Relaxed structures from a DFT study of Sb on Si's site at the 90° Shockley partial in Si (Fd-3m)

They can include metastable forms and reference structures, such as a clean host or a free molecule. Learned potentials proposed many of the starting structures, and made any amorphous part.

The defect in the dipole's cell (SbSi575, net moment 1 μB), relaxed in r2SCAN:
576
Lattice="18.8433 -18.9121 -0.0004 21.0148 18.9121 -0.0003 0 0 15.3992" pbc="T T T"
Si 16.46 -12.992 0.044
Si 23.086 -12.99 0.043
Si 18.675 -12.202 0.037
Si 25.257 -12.155 0.036
Si 11.94 -9.822 0.032
Si 9.706 -5.784 0.046
Si 30.717 5.981 0.04
Si 32.986 6.696 0.048
Si 26.25 9.063 0.001
Si 28.489 9.865 0.033
Si 15.169 12.17 0.035
Si 21.754 12.212 0.039
Si 17.345 12.996 0.042
Si 23.969 13 0.048
Si 21.013 -16.151 0.098
Si 16.568 -15.351 0.085
Si 7.474 -6.649 0.051
Si 9.696 -3.368 0.067
Si 31.783 -2.874 0.122
Si 5.069 -2.746 0.107
Si 35.375 2.745 0.101
Si 8.648 2.899 0.127
Sb 30.706 3.356 0.077
Si 4.345 3.57 0.099
Si 17.251 15.346 0.094
Si 23.873 15.359 0.091
Si 19.425 16.159 0.098
Si 37.96 -0.394 0.181
Si 2.487 0.404 0.189
Si 35.703 0.391 0.241
Si 4.743 -0.39 0.258
Si 31.324 -0.588 0.509
Si 9.091 0.621 0.531
Si 11.36 0.63 1.423
Si 29.061 -0.597 1.465
Si 15.741 -0.394 1.69
Si 24.657 0.4 1.713
Si 26.37 -5.919 1.849
Si 26.434 -3.58 1.811
Si 13.148 -3.47 1.823
Si 19.896 -3.542 1.828
Si 28.65 -2.887 1.793
Si 15.448 -2.739 1.818
Si 22.131 -2.737 1.82
Si 22.399 -0.388 1.763
Si 18.002 0.395 1.754
Si 18.28 2.744 1.815
Si 24.935 2.748 1.836
Si 11.776 2.912 1.783
Si 13.989 3.598 1.801
Si 20.515 3.551 1.828
Si 14.052 5.937 1.842
Si 15.298 -9.836 1.928
Si 21.948 -9.842 1.917
Si 28.52 -9.794 1.866
Si 17.529 -9.053 1.916
Si 24.144 -9.034 1.908
Si 30.737 -6.783 1.863
Si 17.559 -6.69 1.875
Si 24.164 -6.69 1.869
Si 13.086 -5.85 1.878
Si 19.791 -5.9 1.868
Si 27.222 3.491 1.867
Si 20.626 5.909 1.867
Si 27.325 5.871 1.882
Si 16.258 6.705 1.865
Si 22.858 6.702 1.879
Si 9.686 6.802 1.86
Si 16.28 9.048 1.906
Si 22.895 9.065 1.919
Si 11.903 9.813 1.866
Si 18.477 9.853 1.917
Si 25.126 9.851 1.931
Si 17.704 -16.145 2.02
Si 19.899 -15.349 2.015
Si 13.098 -13.011 1.988
Si 19.79 -12.993 1.968
Si 15.326 -12.207 1.964
Si 21.986 -12.197 1.961
Si 10.815 -9.018 1.962
Si 10.828 -6.614 1.96
Si 32.916 -5.978 1.965
Si 6.317 -5.882 1.982
Si 32.859 -3.646 2.036
Si 6.246 -3.51 2.02
Si 34.998 -2.775 2.031
Si 8.467 -2.647 2.028
Si 5.441 2.77 2.035
Si 34.236 3.531 2.029
Si 7.569 3.663 2.039
Si 7.508 5.994 1.967
Si 29.577 6.66 1.99
Si 29.603 9.059 1.968
Si 18.443 12.206 1.962
Si 25.106 12.221 1.968
Si 20.64 13.003 1.97
Si 20.538 15.358 2.017
Si 22.735 16.152 2.024
Si 1.418 -0.4 2.107
Si 39.026 0.408 2.102
Si 34.649 -0.431 2.19
Si 5.809 0.423 2.207
Si 32.072 2.593 2.195
Si 8.088 -0.309 2.39
Si 32.366 0.253 2.398
Si 12.373 -0.302 3.418
Si 28.024 0.308 3.445
Si 25.735 -0.394 3.615
Si 14.666 0.407 3.59
Si 29.647 -3.745 3.741
Si 16.549 -3.538 3.749
Si 23.2 -3.53 3.748
Si 18.81 -2.751 3.749
Si 25.421 -2.738 3.728
Si 12.025 -2.644 3.74
Si 19.074 -0.4 3.687
Si 21.326 0.407 3.693
Si 14.995 2.751 3.718
Si 17.216 3.54 3.743
Si 10.773 3.761 3.733
Si 18.641 -9.84 3.846
Si 25.226 -9.823 3.838
Si 14.171 -9.047 3.848
Si 20.855 -9.047 3.837
Si 27.422 -9.047 3.794
Si 14.198 -6.666 3.807
Si 20.884 -6.689 3.797
Si 27.423 -6.728 3.777
Si 29.641 -6.05 3.777
Si 16.452 -5.901 3.794
Si 23.098 -5.886 3.789
Si 28.386 2.646 3.753
Si 21.592 2.758 3.754
Si 23.847 3.55 3.766
Si 17.321 5.896 3.785
Si 23.962 5.912 3.799
Si 10.779 6.066 3.773
Si 12.998 6.743 3.772
Si 19.536 6.7 3.797
Si 26.217 6.68 3.817
Si 13.001 9.063 3.793
Si 19.57 9.058 3.837
Si 15.198 9.837 3.835
Si 21.784 9.852 3.849
Si 21.013 -16.151 3.949
Si 16.578 -15.348 3.943
Si 16.462 -12.989 3.896
Si 23.085 -12.991 3.893
Si 18.676 -12.2 3.887
Si 25.257 -12.156 3.886
Si 11.931 -9.845 3.884
Si 7.473 -6.645 3.904
Si 9.706 -5.783 3.898
Si 9.696 -3.368 3.917
Si 4.344 3.569 3.949
Si 30.724 5.798 3.902
Si 32.954 6.668 3.906
Si 26.251 9.061 3.852
Si 28.487 9.871 3.892
Si 15.169 12.171 3.884
Si 21.754 12.212 3.89
Si 17.344 12.998 3.894
Si 23.969 13 3.899
Si 17.249 15.348 3.95
Si 23.873 15.359 3.942
Si 19.424 16.159 3.95
Si 31.778 -2.896 3.98
Si 5.069 -2.746 3.958
Si 37.958 -0.395 4.034
Si 2.487 0.404 4.039
Si 35.388 2.753 3.969
Si 8.648 2.899 3.976
Si 30.718 3.379 3.956
Si 4.743 -0.391 4.107
Si 35.701 0.395 4.096
Si 31.319 -0.622 4.378
Si 9.092 0.621 4.38
Si 29.052 -0.611 5.301
Si 11.359 0.631 5.272
Si 15.739 -0.395 5.54
Si 28.644 -2.895 5.641
Si 22.404 -0.385 5.611
Si 18 0.395 5.605
Si 24.662 0.405 5.56
Si 11.775 2.912 5.632
Si 28.52 -9.795 5.716
Si 30.736 -6.784 5.713
Si 17.559 -6.691 5.724
Si 24.163 -6.692 5.718
Si 13.085 -5.853 5.728
Si 19.792 -5.899 5.717
Si 26.368 -5.922 5.698
Si 26.43 -3.584 5.66
Si 13.148 -3.472 5.672
Si 19.899 -3.541 5.677
Si 15.447 -2.741 5.668
Si 22.134 -2.735 5.669
Si 18.278 2.744 5.666
Si 24.965 2.749 5.676
Si 27.267 3.484 5.683
Si 13.988 3.598 5.651
Si 20.511 3.55 5.682
Si 14.051 5.937 5.692
Si 20.626 5.909 5.718
Si 27.335 5.863 5.733
Si 16.257 6.705 5.714
Si 22.859 6.702 5.729
Si 9.686 6.801 5.71
Si 11.903 9.812 5.716
Si 13.097 -13.02 5.833
Si 19.791 -12.993 5.818
Si 15.323 -12.209 5.815
Si 21.987 -12.197 5.811
Si 15.296 -9.838 5.777
Si 21.948 -9.843 5.767
Si 17.528 -9.054 5.766
Si 10.813 -9.023 5.809
Si 24.143 -9.036 5.758
Si 10.827 -6.618 5.809
Si 32.918 -5.984 5.817
Si 6.317 -5.881 5.834
Si 7.509 5.994 5.817
Si 29.593 6.63 5.811
Si 16.28 9.048 5.755
Si 29.609 9.036 5.809
Si 22.895 9.065 5.769
Si 25.126 9.85 5.782
Si 18.477 9.853 5.767
Si 18.442 12.206 5.812
Si 25.106 12.22 5.818
Si 20.64 13.003 5.82
Si 17.71 -16.143 5.874
Si 19.904 -15.348 5.867
Si 32.861 -3.654 5.89
Si 6.246 -3.51 5.87
Si 34.99 -2.761 5.881
Si 8.467 -2.646 5.878
Si 31.966 2.65 5.893
Si 5.443 2.77 5.884
Si 34.185 3.521 5.867
Si 7.57 3.663 5.888
Si 20.538 15.358 5.867
Si 22.735 16.152 5.874
Si 1.419 -0.4 5.957
Si 34.627 -0.413 6.04
Si 39.028 0.409 5.952
Si 5.81 0.424 6.056
Si 8.089 -0.309 6.239
Si 32.344 0.31 6.227
Si 12.372 -0.303 7.267
Si 28.035 0.31 7.292
Si 14.664 0.407 7.44
Si 19.076 -0.4 7.536
Si 25.743 -0.392 7.46
Si 21.33 0.408 7.541
Si 27.423 -9.046 7.644
Si 20.884 -6.689 7.647
Si 27.424 -6.726 7.627
Si 29.643 -6.047 7.627
Si 16.452 -5.901 7.644
Si 23.098 -5.885 7.638
Si 29.649 -3.742 7.591
Si 16.55 -3.539 7.599
Si 23.202 -3.529 7.598
Si 18.811 -2.751 7.598
Si 25.423 -2.737 7.577
Si 12.024 -2.645 7.589
Si 28.393 2.651 7.596
Si 14.992 2.751 7.568
Si 21.604 2.759 7.599
Si 17.212 3.541 7.592
Si 23.865 3.549 7.605
Si 10.773 3.76 7.583
Si 17.32 5.897 7.635
Si 23.967 5.911 7.648
Si 10.779 6.065 7.623
Si 12.997 6.743 7.622
Si 19.535 6.7 7.646
Si 13.001 9.063 7.643
Si 16.462 -12.99 7.744
Si 23.086 -12.99 7.742
Si 18.676 -12.201 7.737
Si 25.258 -12.156 7.736
Si 11.93 -9.849 7.731
Si 18.64 -9.841 7.695
Si 25.227 -9.822 7.687
Si 14.169 -9.048 7.697
Si 20.854 -9.047 7.687
Si 14.198 -6.667 7.656
Si 9.705 -5.785 7.746
Si 30.72 5.794 7.744
Si 26.222 6.678 7.662
Si 32.95 6.663 7.749
Si 19.569 9.058 7.687
Si 26.253 9.058 7.701
Si 15.199 9.834 7.686
Si 21.783 9.853 7.698
Si 28.492 9.86 7.732
Si 15.17 12.167 7.736
Si 21.754 12.212 7.739
Si 17.343 13.001 7.742
Si 23.969 13 7.748
Si 21.019 -16.151 7.798
Si 16.563 -15.349 7.786
Si 7.475 -6.653 7.751
Si 9.696 -3.369 7.766
Si 31.779 -2.885 7.823
Si 5.069 -2.745 7.807
Si 35.368 2.755 7.801
Si 8.648 2.899 7.827
Si 30.725 3.377 7.767
Si 4.349 3.57 7.799
Si 17.246 15.353 7.796
Si 23.874 15.359 7.791
Si 19.423 16.161 7.798
Si 37.956 -0.393 7.881
Si 2.49 0.405 7.888
Si 35.699 0.4 7.941
Si 4.744 -0.389 7.957
Si 31.332 -0.605 8.217
Si 9.092 0.621 8.23
Si 29.065 -0.608 9.147
Si 11.359 0.631 9.122
Si 15.739 -0.394 9.389
Si 24.667 0.404 9.406
Si 26.37 -5.92 9.547
Si 26.434 -3.581 9.509
Si 13.148 -3.472 9.522
Si 19.899 -3.541 9.527
Si 28.648 -2.892 9.491
Si 15.447 -2.74 9.517
Si 22.134 -2.735 9.518
Si 22.407 -0.386 9.46
Si 18 0.395 9.453
Si 18.277 2.744 9.512
Si 24.968 2.749 9.523
Si 11.775 2.912 9.483
Si 27.269 3.483 9.525
Si 13.988 3.599 9.501
Si 20.512 3.55 9.523
Si 14.051 5.937 9.542
Si 15.296 -9.838 9.626
Si 21.949 -9.842 9.616
Si 28.52 -9.795 9.566
Si 17.528 -9.054 9.615
Si 24.144 -9.035 9.607
Si 30.736 -6.784 9.562
Si 17.559 -6.691 9.573
Si 24.165 -6.691 9.568
Si 13.085 -5.852 9.576
Si 19.792 -5.9 9.567
Si 20.626 5.909 9.566
Si 27.337 5.862 9.581
Si 16.257 6.705 9.565
Si 22.859 6.703 9.575
Si 9.686 6.801 9.56
Si 16.28 9.048 9.607
Si 22.895 9.065 9.617
Si 11.903 9.812 9.566
Si 18.477 9.854 9.616
Si 25.126 9.85 9.628
Si 17.71 -16.143 9.713
Si 19.904 -15.348 9.712
Si 13.098 -13.019 9.676
Si 19.792 -12.992 9.667
Si 15.324 -12.209 9.662
Si 21.988 -12.196 9.661
Si 10.814 -9.023 9.656
Si 10.827 -6.618 9.658
Si 32.917 -5.982 9.664
Si 6.317 -5.881 9.678
Si 32.86 -3.652 9.733
Si 6.246 -3.51 9.718
Si 34.99 -2.76 9.73
Si 8.467 -2.646 9.727
Si 31.967 2.649 9.708
Si 5.443 2.77 9.735
Si 34.187 3.521 9.712
Si 7.57 3.663 9.739
Si 7.509 5.994 9.667
Si 29.594 6.631 9.655
Si 29.609 9.037 9.657
Si 18.442 12.207 9.66
Si 25.106 12.221 9.666
Si 20.64 13.003 9.669
Si 20.539 15.358 9.715
Si 22.735 16.152 9.722
Si 1.42 -0.399 9.805
Si 39.03 0.41 9.798
Si 34.633 -0.411 9.887
Si 5.81 0.424 9.907
Si 8.088 -0.309 10.089
Si 32.353 0.314 10.076
Si 12.373 -0.302 11.117
Si 28.038 0.304 11.138
Si 25.743 -0.395 11.308
Si 14.666 0.407 11.289
Si 29.648 -3.746 11.44
Si 16.55 -3.538 11.448
Si 23.201 -3.529 11.447
Si 18.81 -2.751 11.447
Si 25.423 -2.738 11.426
Si 12.025 -2.644 11.438
Si 19.075 -0.399 11.384
Si 21.328 0.407 11.387
Si 28.391 2.646 11.44
Si 14.995 2.751 11.417
Si 21.592 2.759 11.444
Si 17.216 3.54 11.442
Si 23.848 3.55 11.441
Si 10.774 3.761 11.434
Si 18.642 -9.84 11.544
Si 25.226 -9.823 11.537
Si 14.171 -9.046 11.546
Si 20.855 -9.047 11.536
Si 27.422 -9.047 11.493
Si 14.198 -6.665 11.506
Si 20.885 -6.689 11.496
Si 27.423 -6.727 11.476
Si 29.642 -6.05 11.477
Si 16.452 -5.901 11.493
Si 23.098 -5.885 11.488
Si 17.321 5.896 11.485
Si 23.963 5.913 11.496
Si 10.779 6.066 11.473
Si 12.998 6.743 11.472
Si 19.536 6.7 11.495
Si 26.218 6.682 11.504
Si 13.001 9.064 11.493
Si 19.57 9.058 11.536
Si 26.251 9.062 11.549
Si 15.198 9.837 11.536
Si 21.784 9.852 11.547
Si 21.014 -16.151 11.647
Si 16.578 -15.347 11.629
Si 16.464 -12.988 11.591
Si 23.085 -12.99 11.592
Si 18.678 -12.2 11.586
Si 25.257 -12.156 11.585
Si 11.932 -9.845 11.579
Si 7.473 -6.644 11.597
Si 9.706 -5.783 11.594
Si 9.696 -3.368 11.616
Si 35.389 2.755 11.635
Si 30.725 3.38 11.578
Si 4.345 3.569 11.649
Si 30.726 5.798 11.588
Si 32.955 6.668 11.592
Si 28.487 9.872 11.572
Si 15.169 12.17 11.585
Si 21.754 12.212 11.588
Si 17.344 12.999 11.59
Si 23.969 13 11.597
Si 17.249 15.35 11.641
Si 23.874 15.359 11.64
Si 19.425 16.16 11.647
Si 31.778 -2.893 11.669
Si 5.069 -2.746 11.656
Si 37.962 -0.394 11.728
Si 2.488 0.404 11.737
Si 8.649 2.899 11.677
Si 4.743 -0.39 11.807
Si 35.709 0.399 11.786
Si 31.329 -0.615 12.053
Si 9.092 0.621 12.08
Si 29.063 -0.611 12.998
Si 11.36 0.631 12.972
Si 15.741 -0.394 13.239
Si 28.647 -2.894 13.34
Si 22.401 -0.386 13.307
Si 18.002 0.395 13.303
Si 24.66 0.401 13.252
Si 11.776 2.912 13.332
Si 27.223 3.494 13.336
Si 28.52 -9.794 13.416
Si 30.737 -6.782 13.413
Si 17.559 -6.69 13.423
Si 24.164 -6.692 13.418
Si 13.086 -5.85 13.426
Si 19.792 -5.9 13.416
Si 26.369 -5.922 13.397
Si 26.432 -3.583 13.359
Si 13.148 -3.47 13.371
Si 19.897 -3.541 13.376
Si 15.448 -2.739 13.367
Si 22.133 -2.736 13.367
Si 32.064 2.59 13.423
Si 18.28 2.744 13.364
Si 24.935 2.748 13.362
Si 13.989 3.598 13.351
Si 20.515 3.551 13.376
Si 14.052 5.937 13.392
Si 20.626 5.91 13.416
Si 27.324 5.873 13.43
Si 16.257 6.705 13.414
Si 22.858 6.703 13.426
Si 9.686 6.802 13.41
Si 11.903 9.814 13.417
Si 13.101 -13.012 13.52
Si 19.79 -12.993 13.517
Si 15.328 -12.207 13.512
Si 21.987 -12.197 13.511
Si 15.298 -9.835 13.475
Si 21.948 -9.843 13.466
Si 17.529 -9.053 13.464
Si 10.816 -9.018 13.503
Si 24.143 -9.035 13.457
Si 10.828 -6.614 13.507
Si 32.917 -5.978 13.516
Si 6.317 -5.882 13.53
Si 34.232 3.53 13.55
Si 7.509 5.995 13.517
Si 29.577 6.662 13.473
Si 16.28 9.048 13.456
Si 22.895 9.065 13.467
Si 29.603 9.061 13.498
Si 18.477 9.853 13.466
Si 25.126 9.851 13.479
Si 18.443 12.206 13.51
Si 25.106 12.221 13.517
Si 20.64 13.003 13.519
Si 17.706 -16.144 13.567
Si 19.9 -15.349 13.564
Si 32.86 -3.647 13.584
Si 6.246 -3.51 13.569
Si 34.998 -2.77 13.577
Si 8.467 -2.646 13.577
Si 39.028 0.409 13.649
Si 5.441 2.77 13.585
Si 7.569 3.663 13.589
Si 20.539 15.358 13.565
Si 22.736 16.152 13.573
Si 1.419 -0.399 13.655
Si 34.653 -0.423 13.729
Si 5.809 0.423 13.756
Si 8.088 -0.309 13.939
Si 32.375 0.276 13.908
Si 12.373 -0.302 14.967
Si 27.998 0.252 14.992
Si 14.666 0.407 15.139
Si 19.077 -0.399 15.235
Si 25.711 -0.413 15.162
Si 21.331 0.408 15.239
Si 27.423 -9.044 15.343
Si 20.881 -6.692 15.346
Si 27.426 -6.723 15.327
Si 29.645 -6.042 15.327
Si 16.456 -5.897 15.343
Si 23.094 -5.891 15.338
Si 29.653 -3.735 15.291
Si 16.552 -3.535 15.298
Si 23.191 -3.537 15.297
Si 25.411 -2.754 15.277
Si 18.812 -2.749 15.297
Si 12.025 -2.644 15.289
Si 28.163 2.591 15.291
Si 14.995 2.751 15.267
Si 21.599 2.76 15.299
Si 17.216 3.54 15.292
Si 23.857 3.551 15.304
Si 10.774 3.76 15.283
Si 17.321 5.897 15.334
Si 23.961 5.913 15.347
Si 10.779 6.065 15.322
Si 12.998 6.742 15.321
Si 19.536 6.7 15.346
Si 13.001 9.063 15.343
Si 18.639 -9.843 15.395
Si 25.227 -9.821 15.387
Si 14.181 -9.035 15.397
Si 20.853 -9.05 15.386
Si 14.202 -6.657 15.356
Si 26.214 6.683 15.36
Si 19.57 9.058 15.386
Si 15.198 9.836 15.386
Si 21.784 9.852 15.397
